Relaxed crystal structures

TlNiCo3O8 (C2/m), relaxed in r2SCAN+U:
{"group": "C2/m", "cell": {"a": 9.812, "b": 5.621, "c": 6.525, "beta": 122.82}, "sites": [["Tl", "2a", 0, 0, 0], ["Ni", "2d", 0, 0.5, 0.5], ["Co", "2c", 0, 0, 0.5], ["Co", "4f", 0.25, 0.25, 0.5], ["O", "4i", 0.2245, 0, 0.6714], ["O", "4i", 0.2463, 0, 0.3026], ["O", "8j", 0.0214, 0.2492, 0.3244]]}

Tl2CoO3 (P21), relaxed in r2SCAN+U:
{"group": "P2_1", "cell": {"a": 6.222, "b": 5.854, "c": 6.244, "beta": 118.94}, "sites": [["Tl", "2a", 0.0012, 0.0005, 0.325], ["Tl", "2a", 0.3084, 0, 0.0095], ["Co", "2a", 0.3535, 0.4847, 0.3512], ["O", "2a", 0.1046, 0.6363, 0.412], ["O", "2a", 0.3132, 0.4347, 0.0227], ["O", "2a", 0.3512, 0.168, 0.4594]]}

Tl2Co4O7 (Imm2), relaxed in r2SCAN+U:
{"group": "Imm2", "cell": {"a": 6.288, "b": 6.438, "c": 8.715}, "sites": [["Tl", "2a", 0, 0, 0], ["Tl", "2b", 0, 0.5, 0.2663], ["Co", "4c", 0.2462, 0, 0.3868], ["Co", "4d", 0, 0.2465, 0.629], ["O", "2a", 0, 0, 0.2513], ["O", "2a", 0, 0, 0.7531], ["O", "2b", 0, 0.5, 0.7574], ["O", "8e", 0.239, 0.2448, 0.4886]]}

Tl3CoO6 (Cmc21), relaxed in r2SCAN+U:
{"group": "Cmc2_1", "cell": {"a": 8.893, "b": 10.834, "c": 5.612}, "sites": [["Tl", "8b", 0.2008, 0.1142, 0.45], ["Tl", "4a", 0, 0.3974, 0.4046], ["Co", "4a", 0, 0.1769, -0.0494], ["O", "8b", 0.1529, 0.2441, 0.1353], ["O", "8b", 0.3393, 0.0101, 0.1817], ["O", "4a", 0, 0.0125, -0.1049], ["O", "4a", 0, 0.225, 0.6191]]}

NiCo2O4 (P21/m), relaxed in r2SCAN+U:
{"group": "P2_1/m", "cell": {"a": 3.067, "b": 5.895, "c": 7.962, "beta": 91.45}, "sites": [["Ni", "2e", 0.4855, 0.25, 0.2667], ["Co", "2a", 0, 0, 0], ["Co", "2e", 0.0182, 0.25, 0.6396], ["O", "2e", 0.3945, 0.25, 0.0062], ["O", "2e", 0.5101, 0.25, 0.5134], ["O", "4f", 0.0226, 0.5197, 0.7639]]}

Ni2Co2O5 (C2/m), relaxed in r2SCAN+U:
{"group": "C2/m", "cell": {"a": 20.794, "b": 2.951, "c": 5.827, "beta": 97.77}, "sites": [["Co", "4i", 0.0558, 0, 0.2768], ["Co", "4i", 0.199, 0, 0.5944], ["Ni", "4i", 0.5917, 0, 0.7919], ["Ni", "4i", 0.196, 0, 0.1008], ["O", "4i", 0.5036, 0, 0.2575], ["O", "4i", 0.1031, 0, 0.0285], ["O", "4i", 0.1082, 0, 0.5667], ["O", "4i", 0.7043, 0, 0.8284], ["O", "4i", 0.7068, 0, 0.3713]]}

Ni2CoO4 (Pmma), relaxed in r2SCAN+U:
{"group": "Pmma", "cell": {"a": 5.819, "b": 2.985, "c": 8.047}, "sites": [["Ni", "2a", 0, 0, 0], ["Ni", "2f", 0.25, 0.5, 0.2654], ["Co", "2e", 0.25, 0, 0.6322], ["O", "2f", 0.25, 0.5, 0.0312], ["O", "2f", 0.25, 0.5, 0.494], ["O", "4i", 0.0217, 0, 0.2526]]}

Ni3Co3O8 (Pmm2), relaxed in r2SCAN+U:
{"group": "Pmm2", "cell": {"a": 5.85, "b": 3, "c": 8.1}, "sites": [["Ni", "2e", 0.2503, 0, 0], ["Co", "1b", 0, 0.5, 0.2707], ["Ni", "1d", 0.5, 0.5, 0.7348], ["Co", "1a", 0, 0, 0.6395], ["Co", "1c", 0.5, 0, 0.369], ["O", "1b", 0, 0.5, 0.0273], ["O", "1d", 0.5, 0.5, 0.9686], ["O", "1b", 0, 0.5, 0.4981], ["O", "1d", 0.5, 0.5, 0.5052], ["O", "2e", 0.2347, 0, 0.2513], ["O", "2e", 0.2714, 0, 0.7495]]}

Ni5Co3O10 (Cm), relaxed in r2SCAN+U:
{"group": "Cm", "cell": {"a": 20.787, "b": 2.955, "c": 5.818, "beta": 97.9}, "sites": [["Co", "2a", 0.0558, 0, 0.277], ["Co", "2a", 0.9459, 0, 0.7253], ["Co", "2a", 0.8044, 0, 0.4041], ["Ni", "2a", 0.4085, 0, 0.2063], ["Ni", "2a", 0.8045, 0, 0.8934], ["Ni", "2a", 0.5935, 0, 0.7959], ["Ni", "2a", 0.1989, 0, 0.5921], ["Ni", "2a", 0.1997, 0, 0.101], ["O", "2a", 0.4987, 0, 0.7479], ["O", "2a", 0.8991, 0, 0.9707], ["O", "2a", 0.8966, 0, 0.4335], ["O", "2a", 0.3041, 0, 0.1715], ["O", "2a", 0.2984, 0, 0.6279], ["O", "2a", 0.5027, 0, 0.2523], ["O", "2a", 0.1033, 0, 0.0349], ["O", "2a", 0.103, 0, 0.5662], ["O", "2a", 0.705, 0, 0.8512], ["O", "2a", 0.7116, 0, 0.3508]]}

Ni2Co2O5 (Cm), relaxed in r2SCAN+U:
{"group": "Cm", "cell": {"a": 20.639, "b": 2.996, "c": 5.903, "beta": 98.17}, "sites": [["Co", "2a", 0.0558, 0, 0.277], ["Co", "2a", 0.9411, 0, 0.7226], ["Co", "2a", 0.8014, 0, 0.4112], ["Co", "2a", 0.587, 0, 0.7923], ["Ni", "2a", 0.4079, 0, 0.2013], ["Ni", "2a", 0.8016, 0, 0.9004], ["Ni", "2a", 0.1975, 0, 0.5946], ["Ni", "2a", 0.1979, 0, 0.0951], ["O", "2a", 0.498, 0, 0.7484], ["O", "2a", 0.8995, 0, 0.969], ["O", "2a", 0.8965, 0, 0.4285], ["O", "2a", 0.3013, 0, 0.1535], ["O", "2a", 0.2979, 0, 0.6472], ["O", "2a", 0.5038, 0, 0.2533], ["O", "2a", 0.1001, 0, 0.0241], ["O", "2a", 0.1, 0, 0.5759], ["O", "2a", 0.6977, 0, 0.8473], ["O", "2a", 0.708, 0, 0.3474]]}

Ni2Co2O5 (C2/m), relaxed in r2SCAN+U:
{"group": "C2/m", "cell": {"a": 20.333, "b": 3.002, "c": 5.938, "beta": 98.73}, "sites": [["Co", "4i", 0.0579, 0, 0.2787], ["Co", "4i", 0.5911, 0, 0.7971], ["Ni", "4i", 0.1976, 0, 0.5868], ["Ni", "4i", 0.1993, 0, 0.106], ["O", "4i", 0.5012, 0, 0.2493], ["O", "4i", 0.0984, 0, 0.0272], ["O", "4i", 0.0976, 0, 0.5749], ["O", "4i", 0.6935, 0, 0.849], ["O", "4i", 0.7028, 0, 0.3456]]}

Ni2Co2O5 (C2/m), relaxed in r2SCAN+U:
{"group": "C2/m", "cell": {"a": 9.921, "b": 2.845, "c": 6.976, "beta": 121.26}, "sites": [["Co", "4i", 0.2082, 0, 0.8024], ["Ni", "4i", 0.4085, 0, 0.6258], ["O", "4i", 0.2162, 0, 0.3081], ["O", "4i", 0.3736, 0, 0.107], ["O", "2c", 0, 0, 0.5]]}
